Relaxed surfaces of Y2WO6 (P212121)

Miller indices refer to the conventional cell with roughly a = 5.2 Å, b = 8.6 Å, c = 20.8 Å. A slab's termination, or an adsorbate's site, needn't be the most stable one. Unless it was free, the lattice is the bulk crystal's, which may come from another functional.

A (112) slab (144 O, 24 W and 48 Y atoms), relaxed in r2SCAN with the first 88 atoms held:
216
Lattice="10.0488 0 0 5.4461 22.6434 0 0 0 29.6594" pbc="T T F"
O 1.252 4.7 12.326
Y 5.219 3.475 12.438
O 6.799 5.038 12.515
O 9.05 16.667 12.512
W 7.109 0.646 12.647
O 4.961 8.137 12.587
W 10.668 17.479 12.778
O 12.275 18.886 12.808
O 10.309 2.53 13.024
O 3.703 10.424 13.042
O 8.751 10.426 13
O 6.864 21.661 13.238
O 5.412 1.439 13.344
W 1.926 3.338 13.343
O 11.865 21.633 13.269
O 7.569 18.932 13.412
O 3.543 4.518 13.464
Y 9.27 8.289 13.533
Y 11.497 11.353 13.528
Y 8.882 14.426 13.45
Y 3.673 0.01 13.578
Y 5.125 12.095 13.597
O 6.592 15.438 13.686
O 7.347 7.192 13.759
O 11.094 15.807 13.801
W 6.092 20.025 13.814
O 7.33 12.692 13.908
O 8.842 4.696 14.026
Y 10.045 0.571 14.067
O 12.976 12.935 14.052
O 4.824 18.557 14.062
O 7.84 1.207 14.286
O 3.02 7.121 14.328
O 11.212 9.231 14.308
O 2.193 1.48 14.363
W 7.225 5.447 14.431
O 14.633 21.097 14.373
O 10.546 18.193 14.505
O 6.317 10.399 14.578
W 8.061 11.116 14.629
O 6.066 3.99 14.719
O 9.757 12.168 14.724
Y 12.827 19.867 14.731
Y 5.066 8.508 14.817
O 10.324 6.908 15.048
O 9.222 20.964 15.006
O 1.71 3.906 15.126
Y 5.116 16.616 15.226
O 13.46 15.159 15.285
O 5.618 6.438 15.43
O 8.67 9.463 15.423
Y 8.623 18.784 15.457
Y 3.781 5.213 15.563
W 11.801 7.952 15.563
O 9.103 14.922 15.627
O 6.681 19.995 15.605
O 4.861 12.687 15.736
O 4.523 0.623 15.869
Y 6.288 2.07 15.858
Y 11.389 16.376 15.932
O 7.205 17.103 15.853
O 3.259 9.096 15.956
O 12.932 17.994 15.998
O 7.965 5.656 16.144
W 13.244 13.475 16.102
Y 10.053 4.866 16.223
O 12.139 11.967 16.223
O 0.307 0.625 16.27
O 11.575 20.996 16.266
O 8.578 2.938 16.43
Y 2.496 1.713 16.542
O 7.924 11.675 16.498
O 4.076 3.276 16.619
O 6.327 14.905 16.616
O 2.238 6.375 16.691
Y 9.95 12.913 16.825
W 9.832 21.527 16.751
O 11.627 14.376 16.874
W 7.945 15.717 16.882
O 9.552 17.124 16.912
O 6.028 8.664 17.105
O 11.028 8.662 17.146
O 9.142 19.871 17.373
O 8.135 22.321 17.449
O 4.846 17.17 17.516
Y 6.159 12.664 17.555
Y 12.45 10.333 17.701
Y 6.396 20.892 17.682
O 9.78 3.987 7.629
O 1.219 1.738 8.049
O 5.799 4.052 8.01
O 3.726 6.103 8.007
Y 1.536 5.522 8.151
O 9.597 6.643 8.428
Y 7.884 5.196 8.482
O 8.568 1.088 8.579
W 9.776 2.44 8.674
O 11.341 11.992 8.899
O 2.849 4.048 8.974
W 4.62 4.954 9.102
O 4.034 0.498 9.173
O 6.156 6.165 9.318
O 6.672 12.061 9.345
O 10.14 20.56 9.357
O 9.946 8.977 9.516
Y 6.521 1.841 9.572
O 8.106 3.41 9.582
Y 7.867 13.793 9.626
O 10.045 14.365 9.579
Y 11.843 10.053 9.716
Y 2.687 2.086 9.924
O 7.488 20.206 9.863
O 11.523 6.49 10.018
O 3.858 10.717 9.999
O 5.799 14.719 10.041
W 8.792 21.588 9.953
O 4.889 3.132 10.22
Y 4.763 12.724 10.179
O 1.72 0.043 10.278
O 10.489 2.804 10.305
W 9.796 7.328 10.287
O 5.894 8.989 10.422
W 10.868 12.969 10.38
O 9.074 12.18 10.511
O 13.59 20.033 10.518
O 8.628 5.845 10.618
O 12.643 13.615 10.611
Y 7.681 10.509 10.733
Y 5.329 21.38 10.654
O 6.485 0.086 10.889
O 4.344 5.588 10.907
O 2.986 8.587 10.992
O 6.172 17.038 11.195
Y 11.561 20.468 11.213
O 8.329 8.261 11.277
Y 7.798 18.496 11.349
Y 6.484 6.966 11.363
W 4.474 9.619 11.45
O 11.351 11.168 11.385
O 11.902 16.745 11.609
O 9.972 18.827 11.635
O 9.393 21.601 11.645
O 5.772 11.156 11.708
O 7.645 14.484 11.656
O 7.222 2.382 11.776
Y 8.953 3.897 11.808
Y 14.071 18.181 11.787
W 5.938 15.331 11.932
O 5.74 19.679 11.907
O 10.632 7.472 11.985
O 8.858 0.111 12.116
O 3.006 2.38 12.138
Y 2.682 6.55 12.083
O 4.841 13.756 12.174
O 10.648 13.517 12.296
Y 12.633 14.695 12.623
O 4.324 16.151 12.684
O 7.521 0.82 17.18
O 14.148 19.943 17.26
W 9.239 1.499 17.494
O 0.794 2.796 17.548
Y 8.726 9.637 17.622
Y 6.524 6.607 17.665
O 3.863 13.686 17.804
O 4.601 10.94 17.915
O 8.417 14.079 17.94
W 13.425 18.324 17.92
O 6.134 3.218 18.039
O 4.529 5.546 17.996
O 12.136 16.85 18.109
Y 12.726 21.462 18.126
O 10.186 11.16 18.244
O 10.658 22.061 18.326
O 10.448 5.373 18.351
O 8.667 7.503 18.419
O 11.89 19.355 18.544
O 14.862 22.436 18.462
W 4.359 3.717 18.652
O 7.82 16.411 18.662
Y 2.524 6.723 18.788
O 3.608 8.659 18.806
W 5.351 9.413 18.829
O 7.023 10.584 18.823
Y 10.185 17.969 18.769
O 3.14 2.368 18.868
O 6.747 19.336 19.04
O 9.057 2.264 19.25
Y 12.391 14.909 19.211
O 7.522 5.549 19.395
Y 5.975 17.458 19.426
Y 1.096 3.387 19.547
O 10.741 13.413 19.477
O 2.783 4.738 19.562
W 9.372 6.196 19.557
O 6.08 7.935 19.553
O 6.345 13.282 19.645
O 14.053 18.364 19.621
Y 7.346 3.516 19.84
O 12.213 11.06 19.779
O 4.581 15.56 19.876
Y 8.85 14.744 20.006
O 10.433 16.158 19.995
O 5.186 3.64 20.274
O 10.644 7.175 20.323
W 10.427 11.691 20.324
O 9.473 4.634 20.642
O 5.121 10.31 20.577
O 9.251 10.315 20.564
Y 7.172 11.329 20.837
O 8.829 12.743 20.933
O 3.475 13.691 20.903
W 5.396 14.224 20.861
Y 3.455 11.619 21.39
O 6.701 15.336 21.421
O 11.282 11.791 21.914
O 5.514 12.725 22.028

A (111) slab (144 O, 24 W and 48 Y atoms), relaxed in r2SCAN with the first 81 atoms held:
216
Lattice="10.0488 0 0 2.723 21.2809 0 0 0 29.0134" pbc="T T F"
O 3.362 10.973 11.719
Y 1.685 7.399 12.13
O 7.684 11.784 12.117
O 6.426 14.115 12.122
O 11.474 14.109 12.081
Y 7.848 15.862 12.345
O 9.969 5.981 12.42
Y 4.171 15.121 12.42
O 3.975 8.361 12.523
O 10.053 16.508 12.534
O 9.522 8.729 12.643
O 5.651 16.774 12.63
O 6.681 2.72 12.792
O 5.753 6.06 12.813
Y 8.623 1.504 12.879
Y 7.942 7.18 12.87
Y 1.944 12.115 13.016
Y 7.839 20.612 13.071
O 1.527 3.83 13.247
O 10.07 11.082 13.449
O 2.432 16.152 13.437
O 6.134 19.195 13.41
W 10.784 15.101 13.546
O 2.883 0.833 13.563
W 9.832 4.445 13.621
O 2.983 6.366 13.627
O 3.886 13.188 13.595
O 9.04 14.387 13.635
O 9.928 21.211 13.593
O 6.266 8.401 13.676
W 4.649 7.22 13.784
O 11.826 19.027 13.791
Y 4.063 20.513 13.811
O 5.743 11.123 14.022
O 8.135 5.358 14.152
O 1.516 8.684 14.193
Y 7.789 12.578 14.234
O 7.584 16.856 14.329
W 9.948 9.5 14.445
O 4.141 2.961 14.515
W 5.918 17.699 14.537
O 9.552 0.155 14.628
O 9.142 2.939 14.55
O 11.393 13.632 14.644
Y 6.396 4 14.657
O 2.998 11.052 14.769
O 9.05 19.202 14.765
O 4.813 16.243 14.946
W 10.668 20.049 14.87
Y 2.719 4.645 15.029
O 8.789 8.125 15.009
O 10.563 5.312 15.121
O 4.916 5.594 15.143
W 4.475 12.176 15.073
O 4.301 18.732 15.12
O 4.846 0.317 15.211
O 8.341 10.665 15.234
O 5.982 13.375 15.237
O 10.647 16.009 15.272
W 3.369 1.466 15.395
O 4.433 8.122 15.425
Y 2.624 17.287 15.354
Y 6.504 9.488 15.601
O 1.862 2.627 15.737
O 2.101 0.075 15.922
O 10.688 10.036 16.086
Y 8.882 17.183 16.118
O 6.592 18.222 16.155
O 11.094 18.607 16.196
Y 10.104 1.489 16.326
Y 2.728 9.275 16.316
O 6.499 2.618 16.384
O 8.751 13.172 16.448
O 10.546 21.084 16.427
Y 9.011 6.462 16.497
O 4.961 10.846 16.484
O 3.703 13.178 16.489
Y 5.125 14.924 16.712
O 7.33 15.57 16.901
O 2.928 15.837 16.996
Y 5.9 0.566 17.246
O 1.717 4.492 7.789
O 3.962 14.696 7.799
O 6.543 9.097 7.971
O 2.667 7.016 8.122
Y 4.317 8.497 8.206
O 8.536 7.024 8.317
O 2.298 9.716 8.324
Y 10.711 8.111 8.633
Y 1.158 2.621 8.701
O 9.178 3.276 8.829
Y 4.747 12.938 8.836
O 4.318 17.226 8.783
Y 7.924 1.603 8.93
O 4.167 4.781 8.906
O 8.502 19.815 8.921
O 9.974 0.658 8.971
O 2.659 12.193 9.147
O 11.669 15.423 9.085
W 2.53 5.419 9.182
W 7.422 8.127 9.237
O 6.662 13.931 9.17
W 3.397 15.737 9.175
O 5.684 1.664 9.288
O 5.652 7.252 9.284
O 8.995 9.289 9.273
O 4.746 20.041 9.466
Y 4.151 0.012 9.653
O 4.281 9.838 9.847
O 8.729 12.235 9.782
O 10.846 6.423 9.887
O 10.19 17.745 9.919
O 2.368 1.272 9.99
W 2.525 10.576 10.048
Y 10.57 13.623 10.038
O 6.855 3.833 10.239
O 1.707 3.95 10.303
Y 9.183 4.99 10.286
O 4.091 14.407 10.322
W 8.702 18.642 10.288
O 11.93 19.877 10.28
O 5.814 11.946 10.443
W 3.366 20.847 10.355
O 7.502 17.252 10.481
Y 5.416 5.589 10.628
O 1.408 9.129 10.625
O 7.647 6.533 10.727
W 7.322 13.14 10.66
O 3.211 6.256 10.801
Y 5.274 18.143 10.781
O 7.138 9.069 10.93
O 11.077 11.631 10.924
O 8.751 14.456 10.897
O 7.588 1.267 10.952
O 3.288 16.71 10.993
O 6.999 19.7 11.043
W 5.96 2.449 11.086
Y 9.171 10.403 11.159
O 4.516 3.576 11.421
O 4.736 1.019 11.599
Y 11.642 18.044 11.686
O 9.406 19.273 11.845
O 3.826 19.474 11.812
O 0.526 0.725 11.858
Y 2.655 2.416 11.862
Y 5.497 10.224 11.888
O 9.215 3.56 12.049
Y 11.533 14.204 16.81
O 7.259 5.044 16.88
O 1.161 7.404 17.014
O 6.732 7.849 17.119
O 3.949 1.767 17.165
O 2.954 5.046 17.242
Y 5.245 6.254 17.277
Y 9.25 11.176 17.344
Y 5.181 19.567 17.292
O 8.84 2.746 17.724
O 3.417 18.285 17.765
W 8.08 14.187 17.894
O 9.732 15.233 17.895
W 7.058 3.525 18.043
O 10.213 5.41 18.032
O 3.47 7.405 18.032
O 7.286 10.231 17.953
O 3.132 21.064 18.049
O 11.367 12.295 18.051
O 6.35 13.454 18.075
Y 11.45 19.522 18.148
O 7.084 20.422 18.09
O 8.795 18.085 18.241
W 1.841 6.239 18.273
O 5.3 4.239 18.421
O 3.069 10.196 18.391
Y 5.138 11.573 18.483
O 4.969 16.103 18.548
Y 3.311 3.277 18.566
O 8.775 7.826 18.557
O 9.542 20.43 18.812
O 1.335 2.059 18.896
W 3.155 16.744 18.863
O 6.47 1.911 19.011
W 7.06 8.621 18.996
O 8.774 12.712 18.983
O 10.294 10.318 19.086
O 2.38 15.058 19.201
O 11.484 17.559 19.165
O 6.059 18.601 19.337
Y 9.955 3.71 19.425
W 7.795 19.228 19.43
O 7.843 4.313 19.491
O 5.824 7.333 19.451
W 1.872 11.317 19.544
O 1.99 4.696 19.575
O 5.521 9.814 19.674
W 0.446 0.57 19.8
O 1.691 7.231 19.847
Y 3.746 8.584 19.812
O 7.906 15.001 19.772
Y 9.668 16.518 19.789
O 3.468 12.318 19.866
Y 10.045 8.6 20.185
O 11.824 20.617 20.186
Y 7.178 0.403 20.434
Y 5.963 16.391 20.421
O 3.758 17.165 20.486
O 9.353 1.833 20.591
O 7.923 8.954 20.593
O 2.074 9.812 20.746
O 8.033 17.726 20.661
O 1.722 0.04 20.809
O 8.097 20.418 20.811
O 11.144 12.359 20.899
Y 9.231 13.466 20.909
Y 2.875 14.188 21.038
O 10.495 15.031 21.243
O 4.843 14.809 21.379

A (101) slab (144 O, 24 W and 48 Y atoms), relaxed in r2SCAN with the first 102 atoms held:
216
Lattice="8.5799 0 0 0 21.4544 0 0 0 32.1814" pbc="T T F"
O 5.778 5.334 12.233
W 4.451 9.41 12.233
Y 7.843 9.546 12.4
O 3.207 5.071 12.628
O 0.415 5.466 12.723
Y 0.737 20.165 12.833
W 4.129 19.966 12.916
O 4.757 15.956 13.012
O 3.899 7.9 13.214
Y 6.416 1.483 13.255
O 5.86 10.036 13.306
Y 2.164 12.189 13.34
O 7.643 16.08 13.309
O 1.035 7.853 13.358
O 7.077 7.522 13.52
O 2.788 18.92 13.588
O 5.325 18.589 13.75
O 3.353 10.362 13.799
Y 6.454 14.253 13.769
O 1.57 16.407 13.802
Y 2.126 3.504 13.853
O 8.189 18.543 13.894
O 0.467 10.486 14.096
W 8.419 6.477 14.192
Y 5.027 6.278 14.276
O 4.705 20.976 14.385
O 7.497 21.371 14.48
Y 3.553 16.896 14.708
O 0.243 2.188 14.802
O 7.01 5.418 14.842
O 7.019 12.3 14.799
O 4.047 12.901 14.798
W 0.161 17.032 14.876
O 1.488 21.108 14.875
Y 2.1 8.962 14.966
O 5.85 2.717 15.087
O 0.937 4.897 15.122
O 3.245 2.146 15.198
Y 5.184 10.988 15.212
O 1.045 12.75 15.167
O 3.822 4.647 15.325
Y 6.48 19.588 15.369
O 5.373 15.054 15.589
W 8.385 11.37 15.709
O 8.165 15.447 15.692
O 0.391 7.343 15.771
W 0.195 0.607 15.853
O 3.255 7.316 15.92
O 1.502 17.636 15.962
Y 3.396 0.035 16.111
Y 7.686 3.677 16.071
O 7.092 10.068 16.12
O 2.802 15.099 16.061
O 5.792 7.531 16.219
W 4.485 3.106 16.328
O 7.545 17.851 16.261
O 4.681 17.824 16.41
O 3.875 9.72 16.489
W 4.095 13.797 16.472
O 1.083 10.113 16.592
Y 2.19 5.579 16.812
O 8.112 20.52 16.856
O 7.535 1.567 16.983
O 5.335 12.417 17.014
Y 0.894 14.179 16.969
O 1.56 0.995 17.094
O 5.227 20.27 17.059
Y 6.39 16.205 17.216
O 5.778 4.059 17.307
W 4.451 8.135 17.306
O 2.72 19.749 17.339
O 4.533 1.525 17.379
O 8.337 12.266 17.383
O 2.729 12.867 17.382
Y 7.843 8.271 17.474
O 3.207 3.796 17.701
O 0.415 4.191 17.796
Y 0.737 18.889 17.906
W 4.129 18.69 17.99
O 4.757 14.68 18.085
Y 6.416 0.208 18.328
O 3.899 6.624 18.288
O 1.035 6.578 18.432
O 5.86 8.76 18.379
Y 2.164 10.914 18.413
O 7.643 14.805 18.383
O 7.077 6.247 18.593
O 2.788 17.644 18.661
Y 6.454 12.977 18.842
O 5.325 17.314 18.823
Y 2.126 2.229 18.926
O 3.353 9.087 18.872
O 1.57 15.131 18.875
O 8.189 17.267 18.967
O 0.467 9.211 19.169
Y 5.027 5.002 19.349
W 8.419 5.201 19.265
O 4.705 19.701 19.458
O 7.497 20.095 19.553
Y 3.553 15.621 19.781
W 0.161 15.756 19.949
O 1.488 19.833 19.948
O 0.477 6.162 7.803
O 7.088 8.321 8.214
O 1.357 8.625 8.318
Y 2.198 13.221 8.615
O 1.505 17.701 8.707
O 3.45 11.58 8.843
O 7.685 19.297 8.846
W 0.001 7.54 8.905
Y 1.957 4.785 8.976
O 0.637 11.774 9.03
O 7.01 13.283 9.522
O 7.401 1.167 9.556
Y 5.342 7.554 9.556
O 0.403 3.438 9.752
O 3.856 14.149 9.777
W 0.204 18.297 9.84
O 1.534 0.877 9.892
O 7.085 6.573 9.931
Y 1.948 10.092 9.861
O 5.842 4.002 10.048
Y 3.339 17.889 10.019
O 3.257 3.366 10.075
O 3.816 5.896 10.07
Y 5.151 12.255 10.124
O 0.986 14.028 10.146
O 0.981 6.111 10.208
Y 6.699 20.785 10.438
O 5.028 16.461 10.508
O 8.101 16.749 10.498
O 0.331 8.595 10.627
W 8.305 12.549 10.557
W 0.153 1.801 10.655
O 3.411 8.573 10.757
O 1.575 19.042 10.859
Y 7.702 4.848 11.043
O 7.021 11.261 11.027
Y 3.287 1.391 11.135
O 2.59 16.323 11.132
W 4.539 4.351 11.199
O 5.884 8.829 11.202
O 4.707 19.136 11.252
W 4.063 15.053 11.435
O 7.693 19.123 11.397
O 3.88 10.996 11.467
O 1.021 11.317 11.539
O 8.122 0.262 11.822
Y 2.217 6.86 11.783
O 5.215 0.096 11.874
O 7.571 2.766 11.914
O 5.305 13.711 11.885
Y 0.762 15.368 11.93
O 1.564 2.224 12.098
Y 6.365 17.476 12.107
O 8.173 13.498 12.241
O 4.567 2.802 12.295
O 2.745 21.008 12.291
O 2.692 14.147 12.365
O 6.982 11.02 19.816
O 0.277 0.91 19.886
O 7.035 4.159 19.89
O 3.883 11.669 19.941
O 5.854 1.488 20.084
Y 2.075 7.691 20.075
O 3.281 0.946 20.267
O 0.925 3.617 20.308
Y 5.052 9.799 20.251
O 1.015 11.456 20.297
O 3.833 3.45 20.359
Y 6.507 18.306 20.399
O 5.311 13.85 20.642
W 8.353 10.114 20.746
O 8.17 14.17 20.714
O 3.403 6.044 20.785
O 0.417 6.031 20.929
Y 7.577 2.321 21.046
O 6.88 8.844 21.049
O 1.594 16.337 20.979
W 0.249 20.816 20.983
Y 3.412 20.319 21.138
O 2.731 13.905 21.154
O 5.865 6.125 21.322
O 7.701 16.593 21.424
W 4.443 1.911 21.526
W 4.015 12.618 21.624
O 4.621 16.572 21.555
Y 2.409 4.382 21.743
O 3.811 8.418 21.683
O 0.738 8.706 21.673
O 5.276 11.139 22.036
O 5.271 19.056 21.973
O 7.547 0.346 22.106
Y 0.861 12.911 22.057
O 8.106 19.271 22.112
O 1.552 21.165 22.133
Y 7.629 7.278 22.163
O 5.824 2.836 22.29
W 4.494 6.87 22.342
Y 6.238 15.075 22.321
O 2.795 18.594 22.25
O 4.693 0.275 22.43
O 8.146 11.018 22.404
O 3.111 2.546 22.625
Y 1.052 17.613 22.626
O 2.72 11.884 22.659
O 4.927 13.393 23.152
Y 6.247 20.382 23.205
O 3.395 5.87 23.335
O 7.74 13.587 23.339
W 4.291 17.627 23.276
O 5.795 7.466 23.474
Y 6.488 11.946 23.567
O 5.647 16.542 23.863
O 2.799 16.846 23.967
O 4.767 19.005 24.378

A (122) slab (192 O, 32 W and 64 Y atoms), relaxed in r2SCAN with the first 124 atoms held:
288
Lattice="13.5302 0 0 -5.4407 21.839 0 0 0 29.2315" pbc="T T F"
O 9.442 8.745 11.253
O 10.753 3.11 11.619
O 6.719 7.868 11.643
O 3.999 0.845 11.734
O 4.991 11.144 11.715
Y -2.119 18.098 11.709
O -0.126 16.615 11.84
O 10.381 5.643 12.005
O 3.669 13.628 11.955
O -4.052 19.132 12.001
O 1.219 0.101 12.1
W 10.815 9.687 12.126
O -0.471 19.551 12.134
O 3.015 8.172 12.236
Y 1.691 17.877 12.21
O 6.857 5.151 12.312
Y 8.564 6.886 12.434
Y 0.712 9.821 12.42
O 2.212 11.538 12.445
Y 9.332 14.919 12.362
Y 5.041 9.038 12.543
O -2.073 13.697 12.553
W -0.797 15.063 12.672
O 5.427 3.184 12.825
O -2.44 16.202 12.826
O 7.661 16.319 12.802
O 3.493 21.104 12.805
O 8.283 2.668 12.895
O -1.262 10.712 12.885
O 0.784 14.077 12.909
O 1.098 5.243 12.984
W 2.469 6.535 12.965
Y -1.156 6.776 12.971
Y 7.544 11.844 13.007
W 3.935 12.078 12.987
O 6.2 21.739 12.964
O 4.02 5.584 13.147
O 7.24 18.811 13.116
O 2.541 2.266 13.343
O 0.777 7.788 13.33
O 9.699 10.645 13.327
O 3.536 18.22 13.423
Y 5.214 19.695 13.367
O 10.727 8.206 13.465
O 5.645 12.959 13.531
W 7.007 3.851 13.589
O 0.557 21.459 13.657
O 12.383 2.199 13.841
Y 10.409 3.555 13.758
O 6.762 9.862 13.817
O 8.988 13.318 13.85
Y 4.606 1.391 13.877
Y -3.987 20.262 13.92
O 5.113 15.848 13.971
O 2.19 16.221 14.035
O -2.023 18.688 14.03
O 8.65 4.869 14.123
O 4.055 10.472 14.055
W -0.56 19.983 14.083
O -2.013 21.257 14.057
O 12.08 4.95 14.209
Y -2.44 12.216 14.173
O 0.814 18.709 14.249
Y 0.711 3.451 14.277
O 5.397 7.738 14.413
O -0.647 15.384 14.466
Y 8.152 0.413 14.613
O 8.234 7.593 14.579
O 3.312 12.854 14.67
W 3.742 16.891 14.734
W 11.76 0.592 14.765
O 10.051 1.625 14.831
O 6.708 2.102 14.779
O 2.675 6.86 14.804
O 0.947 10.136 14.875
Y 7.367 17.091 14.869
O 8.043 21.676 14.894
Y 1.454 14.127 15.04
O 9.36 15.607 15
O -0.375 12.62 15.115
O 6.336 4.635 15.166
O 5.433 18.124 15.162
W 6.771 8.68 15.286
O -4.516 18.543 15.294
O 5.264 20.932 15.261
O -1.03 7.165 15.396
Y -2.353 16.869 15.37
O 2.813 4.144 15.472
Y 5.287 13.912 15.523
Y 4.519 5.878 15.595
Y 10.198 8.814 15.58
O -1.833 10.53 15.605
Y 0.997 8.031 15.704
O 7.413 12.689 15.714
W 8.689 14.056 15.832
O 1.382 2.176 15.985
O 8.223 9.704 16.045
O 7.045 15.195 15.986
O 3.616 15.311 15.963
O -0.552 20.096 15.965
O 4.238 1.661 16.055
O 10.583 4.235 16.144
W 11.954 5.528 16.126
Y 8.329 5.769 16.131
W -0.109 11.071 16.147
O 10.269 13.069 16.069
O 2.155 20.731 16.124
Y 3.5 10.837 16.168
O -0.025 4.577 16.308
O 3.196 17.803 16.276
O 12.026 1.258 16.503
O 10.263 6.781 16.491
O 5.654 9.637 16.488
Y 1.169 18.688 16.527
O 6.682 7.199 16.625
O -0.509 17.212 16.583
W 2.963 2.844 16.749
O 1.6 11.951 16.691
O -3.488 20.451 16.818
Y 0.561 0.383 17.037
O 2.717 8.854 16.977
O 4.943 12.311 17.01
O 1.068 14.84 17.131
Y 5.498 19.255 17.081
O -2.26 19.319 7.207
O 0.707 10.91 7.598
O 0.191 17.93 7.895
O 3.068 9.692 8.466
O 3.759 17.483 8.516
W -1.226 19.053 8.543
O 11.248 8.917 8.555
O 9.024 11.671 8.603
O 6.601 9.369 8.774
Y 2.076 19.078 8.774
O 0.157 20.344 8.762
O 1.102 6.543 9.023
W 1.59 10.676 9.045
O 11.074 6.115 9.148
Y 9.406 9.405 9.122
O 6.475 12.563 9.116
O 3.68 20.566 9.053
O 2.075 14.935 9.316
O 8.04 7.294 9.416
Y -0.847 7.592 9.44
Y 4.915 10.85 9.414
Y 0.085 16.195 9.388
Y 5.938 20.184 9.396
O 5.215 6.495 9.451
O 2.848 11.997 9.506
O 9.522 4.112 9.573
O 4.873 15.068 9.622
O -1.666 17.483 9.565
O 12.409 3.696 9.741
Y 2.819 7.643 9.717
W 3.463 16.125 9.672
O 2.061 0.927 9.848
W 6.394 7.833 9.797
W 8.096 12.508 9.892
O 7.228 21.73 9.86
O 7.731 19.057 10.038
O -2.089 19.962 9.979
O 1.133 9.191 10.139
O 1.681 17.364 10.051
O 6.418 3.348 10.176
O 0.316 11.694 10.249
W 11.031 4.758 10.321
O 9.694 13.584 10.336
Y -4.282 20.82 10.321
O 4.738 8.901 10.36
Y -1.818 12.647 10.401
Y 0.933 4.695 10.453
O 9.949 0.73 10.584
Y 8.314 2.626 10.595
O 10.715 10.793 10.636
O -0.488 14.4 10.623
O 2.979 3.302 10.716
O 7.371 0.499 10.75
Y -0.049 21.267 10.822
Y 1.687 13.305 10.948
O 9.228 16.825 10.934
O 6.299 17.129 10.892
O 1.968 19.785 10.903
W 3.411 21.166 10.932
Y 4.909 4.478 11.024
O -0.745 5.904 11.042
O 7.924 11.084 10.957
O 2.701 5.963 11.076
O 4.879 19.843 11.17
Y 12.234 1.514 11.364
O 3.595 16.449 11.437
W 2.289 1.742 11.477
O -1.217 8.652 11.483
O 7.423 13.68 11.466
W 7.842 17.858 11.5
O 0.602 2.698 11.642
Y 5.657 15.128 11.84
Y 6.383 2.68 16.856
O 8.337 1.206 17.022
O 7.39 17.805 17.15
O 0.046 9.496 17.208
W -4.567 18.943 17.207
Y 10.308 2.428 17.295
O 4.602 3.89 17.293
O -1.968 15.343 17.323
O -3.296 17.636 17.346
Y 7.193 11.171 17.435
O 8.179 3.972 17.562
O 1.274 6.866 17.575
O 8.838 14.323 17.63
O 7.507 20.341 17.649
Y -1.361 21.305 17.578
O 4.207 6.546 17.762
O -0.791 11.86 17.815
O 5.987 0.68 17.934
O 2.593 0.994 17.893
W 2.284 21.477 17.884
O 11.959 5.661 18.009
O 10.409 9.224 18.009
W -0.301 15.862 17.999
Y 3.27 15.942 18.067
O 3.991 20.755 18.144
Y -2.572 13.132 18.163
O 1.355 17.137 18.247
O 5.265 14.649 18.313
Y 7.194 15.774 18.344
O 2.339 3.431 18.422
O 9.28 11.609 18.404
O 1.237 19.943 18.437
O 12.221 2.988 18.532
W 2.8 7.696 18.464
O 8.363 6.323 18.577
O 3.447 11.391 18.62
O 5.016 17.476 18.581
Y 6.191 7.844 18.66
Y 1.131 12.784 18.728
Y 10.532 7.27 18.799
W 4.57 12.894 18.922
O -1.792 19.473 18.938
O 2.983 13.985 19.023
O 7.207 9.707 19.131
O 6.426 12.435 19.11
O -0.546 14.313 19.082
O -4.481 18.924 19.102
O 6.463 3.228 19.206
Y 0.258 5.94 19.177
O 4.234 8.649 19.233
O 0.188 0.858 19.296
Y 4.112 4.654 19.319
W 7.63 4.758 19.281
Y -0.366 9.715 19.357
O 10.369 1.582 19.464
O -0.751 16.912 19.513
Y -3.092 17.185 19.556
O 7.81 0.245 19.722
O 2.514 6.115 19.697
O -0.953 7.586 19.724
O 1.729 8.633 19.66
W 9.676 10.233 19.72
O 8.72 16.087 19.711
O 6.127 5.757 19.779
O 4.161 0.03 19.89
W 12.205 1.879 19.934
O 5.79 19.584 19.889
Y 2.425 1.474 19.971
Y 1.155 18.344 20.038
Y 7.854 20.535 20.034
Y 5.839 1.379 20.108
O -2.216 10.833 20.129
O 1.056 11.2 20.149
O 3.025 17.025 20.215
O 9.585 8.528 20.345
W 4.546 18.1 20.332
Y 4.429 21.357 20.29
O 4.101 2.703 20.515
Y 3.158 10.267 20.495
O 8.68 4.367 20.578
W -1.943 20.036 20.622
O 4.514 12.469 20.679
O 3.334 19.458 20.846
O 11.887 0.17 20.93
Y 6.506 11.019 20.861
O -3.497 21.15 20.881
O 8.723 11.008 21.05
O 12.726 2.93 21.211
O -2.72 18.578 21.302
O -0.272 19.802 21.284
O 4.944 9.921 21.576
O 5.447 17.372 21.591
